Relaxed surfaces of Fe2MoRu3 (R-3m)

Miller indices refer to the conventional cell with roughly a = 5.4 Å, c = 19.0 Å. A slab's termination, or an adsorbate's site, needn't be the most stable one. Unless it was free, the lattice is the bulk crystal's, which may come from another functional.

A (0001) slab (8 Fe, 4 Mo and 12 Ru atoms, net moment 11.2 μB), relaxed in r2SCAN with the first 8 atoms held:
24
Lattice="5.4681 0 0 -2.7341 4.7355 0 0 0 25.0456" pbc="T T F"
Mo 0 0 11.407
Ru 2.734 0.007 11.499
Ru 1.373 2.364 11.499
Ru 4.095 2.364 11.499
Fe 1.367 0.789 13.547
Fe 4.101 0.789 13.547
Fe 0 3.157 13.547
Fe 2.734 3.157 13.547
Fe -1.326 2.392 7.322
Fe 1.326 2.392 7.322
Fe 0 4.688 7.322
Fe 0 0 7.402
Ru 1.378 0.795 9.316
Ru 4.09 0.795 9.316
Ru 2.734 3.145 9.316
Mo 0 3.157 9.434
Ru 0 1.597 15.612
Ru -1.351 3.937 15.612
Ru 1.351 3.937 15.612
Mo 2.734 1.579 15.758
Mo 0 3.157 17.629
Ru 1.364 0.787 17.701
Ru 4.104 0.787 17.701
Ru 2.734 3.161 17.701

A (10-11) slab (24 Fe, 12 Mo and 36 Ru atoms, net moment 33.7 μB), relaxed in r2SCAN:
72
Lattice="5.4681 0 0 0 12.9059 0 0 0 28.355" pbc="T T F"
Fe 1.488 12.433 7.568
Fe 3.98 12.433 7.568
Ru 1.396 1.882 8.419
Ru 4.073 1.882 8.419
Ru 1.355 8.282 8.397
Ru 4.113 8.282 8.397
Mo 0 3.948 8.629
Ru 2.734 4.123 8.6
Mo 2.734 10.363 8.64
Ru 0 10.558 8.552
Fe 0 6.431 9.517
Fe 0 0.028 9.643
Fe 2.734 0.017 9.631
Fe 2.734 6.483 9.601
Mo 0 8.902 10.534
Ru 0 2.433 10.612
Mo 2.734 2.565 10.554
Ru 2.734 8.825 10.626
Ru 1.353 4.711 10.848
Ru 4.115 4.711 10.848
Ru 1.366 11.096 10.842
Ru 4.103 11.096 10.842
Fe 1.373 0.591 11.869
Fe 4.095 0.591 11.869
Fe 1.36 7.057 11.897
Fe 4.108 7.057 11.897
Ru 1.358 2.96 12.909
Ru 4.11 2.96 12.909
Ru 1.373 9.412 12.927
Ru 4.095 9.412 12.927
Ru 0 5.247 13.147
Ru 2.734 11.688 13.127
Mo 2.734 5.163 13.198
Mo 0 11.609 13.19
Fe 0 1.15 14.159
Fe 2.734 1.155 14.164
Fe 0 7.614 14.191
Fe 2.734 7.619 14.196
Ru 2.734 3.523 15.208
Mo 0 3.607 15.157
Ru 0 9.988 15.228
Mo 2.734 10.067 15.165
Ru 1.376 5.809 15.446
Ru 4.092 5.809 15.446
Ru 1.361 12.264 15.428
Ru 4.107 12.264 15.428
Fe 1.374 1.713 16.458
Fe 4.094 1.713 16.458
Fe 1.361 8.179 16.486
Fe 4.107 8.179 16.486
Ru 1.381 4.059 17.507
Ru 4.087 4.059 17.507
Ru 1.368 10.58 17.513
Ru 4.1 10.58 17.513
Ru 2.734 6.337 17.743
Ru 0 12.85 17.729
Mo 0 6.205 17.801
Mo 2.734 12.774 17.821
Fe 2.734 8.742 18.712
Fe 0 8.753 18.724
Fe 0 2.287 18.754
Fe 2.734 2.339 18.838
Mo 2.734 4.822 19.726
Mo 0 11.312 19.715
Ru 0 4.647 19.755
Ru 2.734 11.118 19.803
Ru 1.338 6.888 19.936
Ru 4.13 6.888 19.936
Ru 1.379 0.488 19.958
Ru 4.089 0.488 19.958
Fe 1.246 9.243 20.787
Fe 4.222 9.243 20.787

A (02-21) slab (20 Fe, 10 Mo and 30 Ru atoms, net moment 27.4 μB), relaxed in r2SCAN:
60
Lattice="5.4681 0 0 -2.7341 12.613 0 0 0 25.037" pbc="T T F"
Ru 0 1.664 7.449
Ru -1.353 8 7.399
Ru 1.353 8 7.399
Mo 2.734 1.841 7.486
Fe 0 5.818 7.78
Fe 2.734 5.872 7.93
Fe -1.389 12.211 7.97
Fe 1.389 12.211 7.97
Mo 2.734 9.92 8.281
Ru 0 10.124 8.305
Ru 1.362 3.773 8.387
Ru 4.107 3.773 8.387
Ru 2.734 7.773 9.638
Mo 0 7.883 9.595
Ru 1.362 1.494 9.697
Ru 4.106 1.494 9.697
Fe 1.346 5.682 10.175
Fe 4.122 5.682 10.175
Fe 0 11.987 10.22
Fe 2.734 11.979 10.236
Ru -1.371 9.85 10.625
Ru 1.371 9.85 10.625
Mo 2.734 3.476 10.679
Ru 0 3.559 10.7
Ru -1.379 7.532 11.988
Ru 1.379 7.532 11.988
Ru 2.734 1.243 12.06
Mo 0 1.341 12.108
Fe 0 5.417 12.518
Fe 2.734 5.417 12.518
Fe -1.367 11.724 12.518
Fe 1.367 11.724 12.518
Mo 0 9.494 12.929
Ru 1.379 3.303 13.049
Ru 4.089 3.303 13.049
Ru 2.734 9.592 12.977
Ru 0 7.276 14.337
Ru 1.371 0.985 14.412
Ru 4.097 0.985 14.412
Mo 2.734 7.359 14.358
Fe 0 11.469 14.801
Fe 2.734 11.461 14.817
Fe 1.346 5.152 14.862
Fe 4.122 5.152 14.862
Ru -1.362 9.341 15.34
Ru 1.362 9.341 15.34
Mo 0 2.952 15.442
Ru 2.734 3.062 15.399
Ru -1.362 7.062 16.65
Ru 1.362 7.062 16.65
Ru 0 0.711 16.732
Mo 2.734 0.915 16.756
Fe 2.734 4.963 17.107
Fe -1.345 11.237 17.067
Fe 1.345 11.237 17.067
Fe 0 5.017 17.257
Ru 1.353 2.835 17.638
Ru 4.115 2.835 17.638
Mo 2.734 8.994 17.551
Ru 0 9.171 17.588

A (01-12) slab (12 Fe, 6 Mo and 18 Ru atoms, net moment 16.3 μB), relaxed in r2SCAN with the first 12 atoms held:
36
Lattice="5.4681 0 0 0 7.0082 0 0 0 25.624" pbc="T T F"
Mo 2.734 1.542 11.518
Ru 0 1.627 11.553
Fe 1.367 3.808 11.777
Fe 4.101 3.808 11.777
Ru 2.734 5.989 12.002
Mo 0 6.075 12.037
Ru 1.373 0.556 13.676
Ru 4.095 0.556 13.676
Fe 0 2.742 13.891
Fe 2.734 2.742 13.891
Ru 1.373 4.928 14.106
Ru 4.095 4.928 14.106
Mo 0 3.526 7.396
Ru 2.734 3.814 7.43
Fe 1.353 5.897 7.607
Fe 4.115 5.897 7.607
Ru 0 1.072 7.797
Mo 2.734 1.284 7.789
Ru 1.367 2.671 9.45
Ru 4.101 2.671 9.45
Fe 0 4.857 9.61
Fe 2.734 4.869 9.698
Ru 1.369 0.06 9.881
Ru 4.099 0.06 9.881
Mo 0 6.397 15.792
Ru 2.734 6.502 15.772
Fe 1.361 1.688 15.988
Fe 4.107 1.688 15.988
Ru 0 3.84 16.211
Mo 2.734 3.998 16.292
Ru 1.347 5.453 17.86
Ru 4.121 5.453 17.86
Fe 2.734 0.63 18.021
Fe 0 0.689 18.137
Ru 1.382 2.795 18.198
Ru 4.086 2.795 18.198
